Relaxed structures: Pnma CaTiO3(100) on Pnma YAlO3(001)

1 cell of CaTiO3(100) on 1 of YAlO3(001), with [001] along [100]; the film is strained by −1.0% and −3.4% in the plane and +1.6% along its normal. The learned potential PET-MAD placed the film on the substrate, for up to three pairs of terminations. DFT then relaxed up to 6 Å on each side of the interface, with the rest of the substrate held and the rest of the film rigid, and the same atoms of each slab alone.

The interface (14 Al, 14 Ca, 84 O, 14 Ti and 14 Y atoms), relaxed in r2SCAN+rVV10:
140
Lattice="5.3082 0 0 0 7.3587 0 0 0 50.4" pbc="T T F"
O 1.717 0.129 6.928
O 1.718 3.551 6.926
O 0.017 5.519 7.468
Y 2.428 5.521 7.734
Y 2.765 1.843 7.764
Al 0.158 3.725 7.891
Al 0.158 7.313 7.891
O 5.098 1.84 7.961
O 3.788 3.954 8.853
O 3.788 7.083 8.855
O 1.081 3.957 9.444
O 1.083 7.078 9.443
O 2.512 1.839 9.976
Y 5.016 5.519 10.322
Al 2.664 0.001 10.408
Al 2.664 3.677 10.408
Y 0.253 1.84 10.462
O 2.791 5.518 10.833
O 4.205 0.337 11.48
O 4.205 3.342 11.48
O 1.565 0.328 11.95
O 1.565 3.351 11.95
O 0.111 5.519 12.565
Y 2.93 1.84 12.934
Al 0 0 12.995
Al 0 3.679 12.995
Y 2.378 5.519 13.055
O 5.197 1.84 13.424
O 3.752 4.001 14.061
O 3.752 7.037 14.061
O 1.098 4.001 14.512
O 1.098 7.037 14.512
O 2.543 1.84 15.149
Y 5.032 5.519 15.518
Al 2.654 0 15.579
Y 0.276 1.84 15.639
Al 2.654 3.679 15.579
O 2.765 5.519 16.008
O 4.21 0.322 16.645
O 4.21 3.357 16.645
O 1.556 0.322 17.096
O 1.556 3.357 17.096
O 0.111 5.519 17.733
Y 2.93 1.84 18.102
Al 0 0 18.163
Al 0 3.679 18.163
Y 2.378 5.519 18.223
O 5.197 1.84 18.592
O 3.749 4 19.224
O 3.75 7.038 19.224
O 1.097 3.999 19.681
O 1.097 7.039 19.681
O 2.54 1.84 20.323
Al 2.656 0.002 20.742
Al 2.656 3.678 20.742
Y 5.03 5.519 20.675
Y 0.274 1.84 20.824
O 2.762 5.52 21.16
O 4.209 0.312 21.81
O 4.209 3.366 21.81
O 1.574 0.308 22.274
O 1.573 3.371 22.274
O 0.104 5.519 22.88
Y 2.938 1.84 23.278
Al 0.009 3.687 23.339
Al 0.01 7.351 23.339
Y 2.391 5.52 23.359
O 5.207 1.84 23.714
O 3.747 3.929 24.397
O 3.748 7.109 24.397
O 1.118 4.046 24.834
O 1.118 6.992 24.834
O 2.457 1.84 25.606
Ca 0.115 1.839 25.969
Ti 2.642 3.725 25.98
Ti 2.643 7.312 25.981
Ca 5.232 5.519 26.146
O 2.926 5.519 26.39
O 4.114 0.386 27.182
O 4.114 3.293 27.182
O 1.437 3.72 27.537
O 1.436 7.318 27.537
Ca 2.629 1.84 28.528
O 4.876 5.519 28.537
Ti 5.224 0.015 28.754
Ti 5.224 3.664 28.752
Ca 2.522 5.519 28.895
O 0.342 1.839 28.976
O 3.674 0.286 29.902
O 3.674 3.393 29.902
O 1.033 4.019 30.327
O 1.032 7.019 30.327
Ca 5.165 1.84 31.236
O 3.003 5.519 31.381
Ti 2.563 0.001 31.499
Ti 2.563 3.678 31.498
O 2.121 1.84 31.617
Ca 5.269 5.519 31.761
O 4.105 0.312 32.665
O 4.104 3.367 32.667
O 1.451 3.99 33.097
O 1.451 7.048 33.098
Ca 2.614 1.84 34.003
O 4.775 5.519 34.147
Ti 5.217 3.68 34.263
Ti 5.217 7.358 34.265
O 0.349 1.839 34.383
Ca 2.51 5.519 34.527
O 3.673 0.311 35.431
O 3.675 3.367 35.432
O 1.02 3.99 35.862
O 1.02 7.048 35.864
Ca 5.165 1.84 36.768
O 3.003 5.519 36.912
Ti 2.563 0.001 37.03
Ti 2.563 3.678 37.029
O 2.121 1.84 37.148
Ca 5.269 5.519 37.292
O 4.105 0.312 38.197
O 4.104 3.367 38.198
O 1.454 4.008 38.631
O 1.455 7.029 38.631
Ca 2.659 1.84 39.489
O 4.763 5.519 39.688
Ti 5.297 3.698 39.816
Ti 5.297 7.339 39.817
O 0.32 1.84 39.901
Ca 2.506 5.518 40.087
O 3.612 0.256 40.942
O 3.613 3.423 40.943
O 0.997 3.932 41.382
O 0.998 7.107 41.381
Ca 0.045 1.842 42.324
Ti 2.838 0.068 42.595
Ti 2.837 3.613 42.595
Ca 0.095 5.521 42.83
O 2.508 5.521 42.866
O 2.198 1.84 42.955
O 4.341 0.098 43.49
O 4.342 3.586 43.49

The strained slab of Pnma CaTiO3(100) alone (14 Ca, 42 O and 14 Ti atoms), relaxed in r2SCAN+rVV10:
70
Lattice="5.3082 0 0 0 7.3587 0 0 0 32" pbc="T T F"
O 0.81 3.784 6.774
O 0.81 7.255 6.774
O 2.965 5.519 7.308
O 2.62 1.84 7.43
Ca 5.063 1.839 7.429
Ti 2.311 3.754 7.669
Ti 2.311 7.284 7.669
Ca 5.114 5.519 7.955
O 4.155 0.251 8.873
O 4.155 3.428 8.873
O 1.531 3.948 9.319
O 1.531 7.09 9.319
Ca 2.647 1.839 10.15
O 4.827 5.519 10.376
Ti 5.158 0.02 10.451
Ti 5.158 3.658 10.451
O 0.394 1.839 10.572
Ca 2.488 5.519 10.781
O 3.687 0.336 11.62
O 3.687 3.343 11.621
O 1.043 3.994 12.074
O 1.043 7.044 12.074
Ca 5.165 1.839 12.969
O 3.004 5.518 13.114
Ti 2.564 0 13.232
Ti 2.563 3.678 13.231
O 2.121 1.839 13.35
Ca 5.269 5.518 13.493
O 4.106 0.311 14.398
O 4.104 3.366 14.4
O 1.451 3.989 14.83
O 1.451 7.048 14.831
Ca 2.614 1.839 15.736
O 4.775 5.518 15.879
Ti 5.217 3.679 15.996
Ti 5.217 7.357 15.998
O 0.349 1.839 16.116
Ca 2.51 5.518 16.259
O 3.674 0.311 17.164
O 3.675 3.367 17.165
O 1.02 3.989 17.595
O 1.021 7.048 17.597
Ca 5.165 1.839 18.501
O 3.004 5.518 18.645
Ti 2.564 0 18.763
Ti 2.563 3.678 18.762
O 2.121 1.839 18.881
Ca 5.269 5.518 19.025
O 4.106 0.311 19.93
O 4.104 3.366 19.931
O 1.455 4.008 20.364
O 1.456 7.029 20.364
Ca 2.659 1.84 21.221
O 4.764 5.518 21.421
Ti 5.297 3.698 21.549
Ti 5.297 7.339 21.55
O 0.321 1.839 21.633
Ca 2.506 5.518 21.819
O 3.613 0.255 22.675
O 3.613 3.423 22.676
O 0.997 3.932 23.115
O 0.999 7.107 23.114
Ca 0.045 1.842 24.056
Ti 2.838 0.068 24.327
Ti 2.837 3.613 24.328
Ca 0.095 5.521 24.562
O 2.508 5.52 24.599
O 2.198 1.84 24.688
O 4.341 0.097 25.223
O 4.342 3.586 25.223

The interface (14 Al, 14 Ca, 84 O, 14 Ti and 14 Y atoms), relaxed in r2SCAN+rVV10:
140
Lattice="5.3082 0 0 0 7.3587 0 0 0 50.4" pbc="T T F"
O 3.392 0.106 6.748
O 1.704 3.605 6.836
O 0.145 5.619 7.348
Y 2.761 1.975 7.734
Y 2.457 5.644 7.676
Al 0.192 3.791 7.819
Al 4.95 7.308 7.776
O 5.194 1.831 7.942
O 3.8 3.99 8.706
O 3.868 6.945 9.131
O 1.193 7.127 9.162
O 1.087 3.94 9.402
O 2.57 1.857 9.962
Y 5.096 5.529 10.337
Y 0.251 1.824 10.39
Al 2.662 3.687 10.404
Al 2.661 7.352 10.409
O 2.75 5.495 10.851
O 4.232 3.365 11.43
O 4.185 0.361 11.529
O 1.52 0.319 11.874
O 1.568 3.343 11.938
O 0.111 5.519 12.556
Y 2.93 1.84 12.924
Al 0 0 12.985
Al 0 3.679 12.985
Y 2.378 5.519 13.046
O 5.197 1.84 13.414
O 3.752 4.001 14.051
O 3.752 7.037 14.051
O 1.098 4.001 14.503
O 1.098 7.037 14.503
O 2.543 1.84 15.14
Y 5.032 5.519 15.508
Al 2.654 0 15.569
Y 0.276 1.84 15.63
Al 2.654 3.679 15.569
O 2.765 5.519 15.998
O 4.21 0.322 16.635
O 4.21 3.357 16.635
O 1.556 0.322 17.087
O 1.556 3.357 17.087
O 0.111 5.519 17.724
Y 2.93 1.84 18.092
Al 0 0 18.153
Al 0 3.679 18.153
Y 2.378 5.519 18.214
O 5.197 1.84 18.582
O 3.739 3.987 19.186
O 3.74 7.051 19.186
O 1.085 3.967 19.678
O 1.085 7.071 19.677
O 2.564 1.84 20.363
Al 2.654 0.016 20.7
Al 2.654 3.663 20.699
Y 5.037 5.52 20.661
Y 0.245 1.841 20.889
O 2.7 5.519 21.005
O 4.22 0.125 21.758
O 4.219 3.555 21.758
O 1.601 0.28 22.315
O 1.602 3.4 22.315
O 0.231 5.52 23.043
Y 2.52 5.519 23.123
Al 0 0.008 23.349
O 5.101 1.84 23.345
Al 0 3.672 23.35
Y 2.923 1.84 23.403
O 3.574 3.948 24.327
O 3.573 7.091 24.328
O 0.709 0.065 25.104
O 0.709 3.616 25.103
O 3.711 1.84 25.854
Ti 4.303 0.018 26.069
Ti 4.304 3.663 26.07
Ca 1.48 5.521 26.328
O 4.521 5.52 26.382
Ca 1.517 1.841 26.509
O 2.74 3.89 27.348
O 2.742 7.15 27.348
O 0.085 0.355 27.726
O 0.083 3.325 27.725
Ca 4.168 5.52 28.671
Ti 1.605 0.018 28.922
O 2.036 1.841 28.902
Ti 1.606 3.663 28.923
O 1.152 5.52 28.906
Ca 4.308 1.84 29.169
O 3.107 4.024 30.104
O 3.108 7.016 30.104
O 0.457 0.293 30.508
O 0.456 3.388 30.508
Ca 1.626 5.52 31.416
O 3.788 1.84 31.56
Ti 4.228 0 31.677
Ti 4.228 3.681 31.678
O 4.67 5.52 31.796
Ca 1.522 1.841 31.939
O 2.686 3.992 32.844
O 2.687 7.047 32.846
O 0.032 0.311 33.276
O 0.032 3.37 33.277
Ca 4.177 5.52 34.182
O 2.016 1.841 34.325
Ti 1.574 0.001 34.442
Ti 1.574 3.679 34.444
O 1.134 5.52 34.562
Ca 4.281 1.84 34.706
O 3.118 3.992 35.61
O 3.116 7.048 35.611
O 0.463 0.311 36.041
O 0.463 3.37 36.043
Ca 1.626 5.52 36.947
O 3.788 1.84 37.091
Ti 4.228 0 37.208
Ti 4.228 3.681 37.209
O 4.67 5.52 37.327
Ca 1.522 1.841 37.471
O 2.686 3.992 38.376
O 2.687 7.047 38.377
O 0.029 0.33 38.81
O 0.028 3.351 38.81
Ca 4.132 5.521 39.667
O 2.028 1.84 39.867
Ti 1.494 0.02 39.995
Ti 1.494 3.661 39.996
O 1.163 5.52 40.08
Ca 4.285 1.84 40.266
O 3.179 3.936 41.121
O 3.178 7.104 41.122
O 0.486 0.254 41.561
O 0.485 3.429 41.56
Ca 1.438 5.523 42.503
Ti 3.953 3.748 42.774
Ti 3.954 7.294 42.774
Ca 1.388 1.843 43.009
O 4.284 1.842 43.045
O 4.593 5.521 43.134
O 2.45 3.778 43.669
O 2.449 7.267 43.669
